Relaxed crystal structures

InAsSe (C2/m), relaxed in r2SCAN+rVV10:
{"group": "C2/m", "cell": {"a": 7.33, "b": 3.799, "c": 11.675, "beta": 99.28}, "sites": [["As", "4i", 0.1956, 0, 0.0557], ["In", "4i", 0.4301, 0, 0.257], ["Se", "4i", 0.1297, 0, 0.3692]]}
